Relaxed point defects in URu2Zn (P4/mmm)

Each is one defect in a periodic cell, named by the atoms that it adds and removes. Nearby atoms may have rearranged, and its site needn't be the most stable one. Unless it was free, the lattice is the bulk crystal's, which may come from another functional.

One U vacancy (Ru32U15Zn16), relaxed in PBEsol:
63
Lattice="0 -8.3435 7.0805 -8.3435 0 7.0805 -16.6869 -16.6869 14.161" pbc="T T T"
U -4.172 -4.172 3.54
U 0 -4.172 3.54
U -4.172 0 3.54
Ru -4.164 -6.234 5.324
Ru -6.234 -4.164 5.324
Ru -2.109 -4.18 5.324
Ru -4.18 -2.109 5.324
U -8.343 -8.343 7.081
U -4.15 -8.343 7.081
Zn -1.973 -6.371 7.081
Zn -6.259 -6.259 7.081
U -8.343 -4.15 7.081
U -4.172 -4.172 7.081
Zn -6.371 -1.973 7.081
Ru -8.343 -10.426 8.851
Ru -10.426 -8.343 8.851
Ru -6.261 -8.343 8.851
Ru -2.157 -8.343 8.876
Ru -8.343 -6.261 8.851
Ru -8.343 -2.157 8.876
U -12.515 -12.515 10.621
U -8.343 -12.515 10.621
Zn -10.431 -10.431 10.606
Zn -6.256 -10.431 10.606
U -12.515 -8.343 10.621
Zn -10.431 -6.256 10.606
Zn -6.256 -6.256 10.606
U -8.343 -8.343 10.737
Ru -12.523 -14.577 12.405
Ru -14.577 -12.523 12.405
Ru -10.453 -12.507 12.405
Ru -12.507 -10.453 12.405
Ru -8.343 -10.501 12.365
Ru -10.501 -8.343 12.365
U -12.537 -16.687 14.161
Zn -14.714 -14.714 14.161
Zn -10.428 -14.602 14.161
U -16.687 -12.537 14.161
U -12.515 -12.515 14.161
Zn -14.602 -10.428 14.161
Zn -10.316 -10.316 14.161
Ru -12.523 -14.577 15.917
Ru -14.577 -12.523 15.917
Ru -10.453 -12.507 15.917
Ru -12.507 -10.453 15.917
Ru -14.53 -16.687 15.957
Ru -16.687 -14.53 15.957
U -16.687 -16.687 17.585
Zn -18.774 -18.774 17.716
Zn -14.599 -18.774 17.716
Zn -18.774 -14.599 17.716
Zn -14.599 -14.599 17.716
Ru -16.687 -22.873 19.446
Ru -22.873 -16.687 19.446
Ru -16.687 -18.769 19.471
Ru -18.769 -16.687 19.471
Ru -14.605 -16.687 19.471
Ru -16.687 -14.605 19.471
Zn -18.772 -18.772 21.242
Ru -20.851 -22.921 22.998
Ru -22.921 -20.851 22.998
Ru -18.796 -20.867 22.998
Ru -20.867 -18.796 22.998

One Ru vacancy (Ru31U16Zn16), relaxed in PBEsol:
63
Lattice="0 -8.3435 7.0805 -8.3435 0 7.0805 -16.6869 -16.6869 14.161" pbc="T T T"
U -4.173 -4.173 3.542
Ru -4.172 -6.258 5.31
Ru -4.172 -2.086 5.31
U -4.17 -8.342 7.079
Zn -6.252 -6.258 7.058
U -4.17 -4.173 7.079
Zn -6.264 -2.112 7.057
Ru -4.172 -10.429 8.851
Ru -8.343 -10.25 8.851
Ru -6.179 -8.307 8.851
Ru -8.343 -6.258 8.851
Ru -8.343 -2.265 8.851
U -12.514 -12.516 10.622
Zn -10.423 -10.403 10.644
Zn -6.264 -10.403 10.644
U -12.517 -8.342 10.622
Zn -10.435 -6.258 10.643
U -8.343 -8.324 10.651
Ru -10.416 -12.525 12.34
Ru -6.271 -12.525 12.34
Ru -12.515 -14.601 12.391
Ru -14.614 -12.525 12.441
Ru -12.515 -10.429 12.391
Ru -8.343 -10.429 12.391
Ru -10.416 -8.334 12.441
Zn -10.435 -14.601 14.139
U -8.343 -12.534 14.131
Zn -10.423 -10.455 14.137
Zn -14.607 -10.403 14.137
U -16.687 -16.693 14.231
U -12.517 -16.686 14.16
Zn -14.609 -14.601 14.205
U -16.687 -12.509 14.231
U -12.517 -12.516 14.16
Ru -12.515 -18.773 15.931
Ru -18.621 -16.744 15.931
Ru -14.753 -16.744 15.931
Ru -10.508 -16.651 15.931
Ru -12.584 -14.601 15.931
Ru -10.508 -12.551 15.931
Ru -18.621 -12.458 15.931
Ru -14.753 -12.458 15.931
U -16.687 -16.693 17.631
U -16.687 -12.509 17.631
U -16.687 -20.878 17.732
Zn -18.767 -18.799 17.725
Zn -14.607 -18.799 17.725
U -20.857 -16.686 17.703
Zn -18.765 -14.601 17.658
Zn -14.609 -14.601 17.658
Ru -18.759 -16.677 19.421
Ru -14.614 -16.677 19.421
Ru -16.687 -14.601 19.382
Ru -18.759 -20.868 19.522
Ru -16.687 -18.773 19.471
Ru -22.958 -16.677 19.522
Ru -16.687 -22.944 19.561
Zn -18.767 -18.747 21.218
U -16.687 -16.668 21.211
Zn -18.765 -22.944 21.285
Ru -20.79 -22.944 23.012
Ru -22.866 -20.895 23.012
Zn -22.939 -22.944 24.804

One Zn vacancy (Ru32U16Zn15), relaxed in PBEsol:
63
Lattice="0 -8.3435 7.0805 -8.3435 0 7.0805 -16.6869 -16.6869 14.161" pbc="T T T"
U -0.049 -4.123 3.51
Zn -2.086 -2.086 3.54
U -4.123 -0.049 3.51
U -4.123 -4.123 3.571
U -8.336 -8.336 7.081
U -4.18 -8.336 7.081
Zn -6.258 -6.258 7.081
U -8.336 -4.18 7.081
U -4.18 -4.18 7.081
Ru -2.071 -8.341 8.818
Ru -8.341 -2.071 8.818
Ru -6.258 -8.348 8.859
Ru -8.348 -6.258 8.859
U -12.466 -12.466 10.591
Zn -10.429 -10.429 10.621
Zn -6.258 -10.429 10.621
U -8.393 -8.393 10.591
Zn -10.429 -6.258 10.621
Zn -6.258 -6.258 10.605
U -8.393 -12.466 10.651
U -12.466 -8.393 10.651
Ru -6.258 -8.334 12.342
Ru -8.334 -6.258 12.342
Ru -10.445 -12.518 12.424
Ru -6.258 -12.51 12.382
Ru -12.518 -10.445 12.424
Ru -8.341 -10.414 12.424
Ru -10.414 -8.341 12.424
Ru -12.51 -6.258 12.382
U -16.503 -16.503 14.161
U -12.699 -16.503 14.161
Zn -10.432 -14.601 14.161
U -16.503 -12.699 14.161
U -12.699 -12.699 14.161
Zn -14.601 -10.432 14.161
Zn -10.429 -10.429 14.161
Ru -10.445 -16.684 15.898
Ru -10.445 -12.518 15.898
Ru -16.684 -10.445 15.898
Ru -12.518 -10.445 15.898
Ru -14.601 -16.678 15.98
Ru -16.678 -14.601 15.98
Ru -12.525 -14.601 15.98
Ru -14.601 -12.525 15.98
Zn -14.601 -18.773 17.701
U -16.736 -16.736 17.732
Zn -18.773 -14.601 17.701
Zn -14.601 -14.601 17.717
Ru -14.601 -20.868 19.423
Ru -20.868 -14.601 19.423
Ru -18.757 -20.861 19.504
Ru -20.861 -18.757 19.504
Ru -16.684 -18.788 19.504
Ru -18.788 -16.684 19.504
Ru -14.601 -16.692 19.463
Ru -16.692 -14.601 19.463
Zn -18.77 -22.944 21.242
Zn -22.944 -18.77 21.242
Zn -18.773 -18.773 21.242
Ru -20.854 -22.944 23.02
Ru -22.944 -20.854 23.02
Ru -18.757 -20.861 22.979
Ru -20.861 -18.757 22.979
